Relaxed structures: R-3 Mo3Te4(10-11) on Fm-3m Cu(110)

2 cells of Mo3Te4(10-11) on 12 of Cu(110), with [10-1-2] along [1-10]; the film is strained by +4.2% and +2.6% in the plane and −0.8% along its normal. The learned potential PET-MAD placed the film on the substrate, for up to three pairs of terminations. DFT then relaxed up to 6 Å on each side of the interface, with the rest of the substrate held and the rest of the film rigid, and the same atoms of each slab alone.

The interface (120 Cu, 24 Mo and 32 Te atoms), relaxed in r2SCAN+rVV10:
176
Lattice="10.0957 0 0 0 10.7081 0 0 0 38.4" pbc="T T F"
Cu 1.266 1.783 6.77
Cu 3.789 1.783 6.77
Cu 6.313 1.783 6.77
Cu 8.837 1.783 6.77
Cu 1.266 5.352 6.77
Cu 3.789 5.352 6.77
Cu 6.313 5.352 6.77
Cu 8.837 5.352 6.77
Cu 1.266 8.921 6.77
Cu 3.789 8.921 6.77
Cu 6.313 8.921 6.77
Cu 8.837 8.921 6.77
Cu 0.004 3.568 7.905
Cu 2.528 3.568 7.905
Cu 5.052 3.568 7.905
Cu 7.576 3.568 7.905
Cu 0.004 7.137 7.905
Cu 2.528 7.137 7.905
Cu 5.052 7.137 7.905
Cu 7.576 7.137 7.905
Cu 0.004 10.706 7.905
Cu 2.528 10.706 7.905
Cu 5.052 10.706 7.905
Cu 7.576 10.706 7.905
Cu 1.267 1.785 9.203
Cu 3.791 1.785 9.203
Cu 6.315 1.785 9.203
Cu 8.838 1.785 9.203
Cu 1.267 5.354 9.203
Cu 3.791 5.354 9.203
Cu 6.315 5.354 9.203
Cu 8.838 5.354 9.203
Cu 1.267 8.924 9.203
Cu 3.791 8.924 9.203
Cu 6.315 8.924 9.203
Cu 8.838 8.924 9.203
Cu 0.001 0 10.438
Cu 2.525 0 10.438
Cu 5.049 0 10.438
Cu 7.573 0 10.438
Cu 0.001 3.569 10.438
Cu 2.525 3.569 10.438
Cu 5.049 3.569 10.438
Cu 7.573 3.569 10.438
Cu 0.001 7.139 10.438
Cu 2.525 7.139 10.438
Cu 5.049 7.139 10.438
Cu 7.573 7.139 10.438
Cu 1.262 1.785 11.676
Cu 3.786 1.785 11.676
Cu 6.31 1.785 11.676
Cu 8.834 1.785 11.676
Cu 1.262 5.354 11.676
Cu 3.786 5.354 11.676
Cu 6.31 5.354 11.676
Cu 8.834 5.354 11.676
Cu 1.262 8.924 11.676
Cu 3.786 8.924 11.676
Cu 6.31 8.924 11.676
Cu 8.834 8.924 11.676
Cu 0.001 0.002 12.939
Cu 5.048 0.009 12.944
Cu 7.573 0.003 12.937
Cu 5.043 3.557 12.942
Cu 7.575 3.556 12.941
Cu 10.095 3.561 12.937
Cu 0.003 7.149 12.932
Cu 2.524 7.145 12.941
Cu 5.043 7.137 12.928
Cu 7.565 7.145 12.947
Cu 2.532 0.012 12.963
Cu 2.518 3.556 12.953
Cu 6.311 5.327 14.148
Cu 1.26 1.778 14.212
Cu 3.781 1.792 14.213
Cu 6.307 1.783 14.188
Cu 8.847 1.77 14.204
Cu 3.769 5.328 14.185
Cu 1.26 5.361 14.161
Cu 8.827 5.362 14.165
Cu 3.793 8.929 14.206
Cu 6.304 8.927 14.182
Cu 8.83 8.941 14.179
Cu 1.275 8.951 14.176
Cu 7.547 0.001 15.449
Cu 0.002 3.591 15.43
Cu 5.052 7.085 15.393
Cu 0.003 7.183 15.406
Cu 2.542 7.154 15.447
Cu 0.008 0 15.472
Cu 2.532 0.018 15.515
Cu 5.041 0.003 15.452
Cu 7.601 3.536 15.45
Cu 2.496 3.551 15.502
Cu 5.045 3.555 15.47
Cu 7.565 7.154 15.45
Cu 6.415 5.3 16.608
Cu 1.323 5.444 16.625
Cu 6.271 1.831 16.736
Cu 8.815 1.76 16.722
Cu 3.77 5.289 16.703
Cu 8.848 5.435 16.658
Cu 1.272 8.903 16.696
Cu 3.76 8.857 16.737
Cu 6.268 8.854 16.69
Cu 8.793 8.921 16.708
Cu 1.254 1.817 16.775
Cu 3.764 1.842 16.791
Cu 0.162 3.864 17.837
Cu 5.172 6.826 17.81
Cu 4.932 10.685 17.841
Cu 7.622 3.648 17.948
Cu 10.088 7.213 17.876
Cu 7.448 10.631 17.895
Cu 2.443 -0.001 17.962
Cu 5.11 3.73 18.026
Cu 7.62 7.194 18.008
Cu 10.033 10.577 17.963
Cu 2.619 3.595 18.116
Cu 2.546 7.034 18.062
Te 9.404 2.172 19.327
Te 4.353 8.303 19.502
Te 0.848 5.755 19.783
Te 5.916 0.657 20.036
Mo 3.63 5.291 20.085
Te 6.356 4.502 20.261
Te 1.233 9.856 20.293
Mo 8.582 10.468 20.291
Te 2.874 2.672 20.867
Te 7.915 7.895 21.031
Mo 2.609 7.433 21.37
Mo 7.699 2.063 21.463
Mo 5.266 6.762 21.622
Mo 0.243 1.327 21.719
Mo 1.939 4.955 22.204
Mo 6.918 10.28 22.321
Mo 4.545 4.274 22.446
Mo 9.594 9.559 22.576
Te 9.408 3.685 22.857
Te 4.262 9.05 22.913
Te 5.962 1.85 23.6
Te 0.934 7.176 23.562
Mo 8.678 1.085 23.736
Mo 3.626 6.453 23.682
Te 1.258 0.346 24.025
Te 6.277 5.754 23.957
Te 2.788 3.901 24.631
Te 7.836 9.255 24.631
Te 8.967 2.293 26.281
Te 3.919 7.647 26.281
Te 5.429 0.443 26.931
Te 0.382 5.798 26.931
Mo 3.037 5.11 27.196
Mo 8.085 10.464 27.196
Te 5.699 4.348 27.315
Te 0.651 9.702 27.315
Te 2.402 2.539 28.165
Te 7.45 7.893 28.165
Mo 7.177 1.99 28.363
Mo 2.13 7.344 28.363
Mo 9.868 1.274 28.652
Mo 4.821 6.628 28.652
Mo 1.424 4.921 29.293
Mo 6.471 10.275 29.293
Mo 4.047 4.239 29.598
Mo 9.095 9.593 29.598
Te 8.868 3.689 29.819
Te 3.82 9.043 29.819
Mo 8.232 1.132 30.684
Te 5.538 1.87 30.652
Mo 3.185 6.486 30.684
Te 0.49 7.224 30.652
Te 0.773 0.43 31.044
Te 5.821 5.785 31.044
Te 2.328 4.098 31.731
Te 7.376 9.452 31.731

The strained slab of R-3 Mo3Te4(10-11) alone (24 Mo and 32 Te atoms), relaxed in r2SCAN+rVV10:
56
Lattice="10.0957 0 0 0 10.7081 0 0 0 25.6" pbc="T T F"
Te 9.393 2.07 6.495
Te 4.345 7.424 6.495
Te 5.987 0.329 7.163
Te 0.939 5.683 7.163
Mo 3.545 5.043 7.521
Mo 8.593 10.397 7.521
Te 6.208 4.269 7.613
Te 1.161 9.623 7.613
Te 2.85 2.501 8.336
Te 7.898 7.855 8.336
Mo 7.671 1.916 8.68
Mo 2.623 7.27 8.68
Mo 0.211 1.256 8.953
Mo 5.258 6.61 8.953
Mo 1.896 4.854 9.589
Mo 6.944 10.208 9.589
Mo 4.528 4.146 9.854
Mo 9.576 9.5 9.854
Te 9.376 3.577 10.087
Te 4.328 8.931 10.087
Te 6.001 1.789 10.892
Te 0.953 7.143 10.892
Mo 8.674 1.01 11.06
Mo 3.626 6.364 11.06
Te 1.246 0.307 11.29
Te 6.294 5.661 11.29
Te 2.771 3.851 11.967
Te 7.819 9.205 11.967
Te 8.949 2.243 13.617
Te 3.901 7.597 13.617
Te 5.412 0.393 14.266
Te 0.364 5.747 14.266
Mo 3.02 5.06 14.532
Mo 8.068 10.414 14.532
Te 5.682 4.298 14.65
Te 0.634 9.652 14.65
Te 2.385 2.489 15.5
Te 7.433 7.843 15.5
Mo 7.16 1.94 15.698
Mo 2.112 7.294 15.698
Mo 9.851 1.224 15.987
Mo 4.803 6.578 15.987
Mo 1.406 4.871 16.628
Mo 6.454 10.225 16.628
Mo 4.03 4.189 16.933
Mo 9.078 9.543 16.933
Te 8.851 3.639 17.154
Te 3.803 8.993 17.154
Mo 8.215 1.082 18.019
Te 5.521 1.82 17.987
Mo 3.167 6.436 18.019
Te 0.473 7.174 17.987
Te 0.755 0.38 18.379
Te 5.803 5.735 18.379
Te 2.311 4.048 19.067
Te 7.359 9.402 19.067
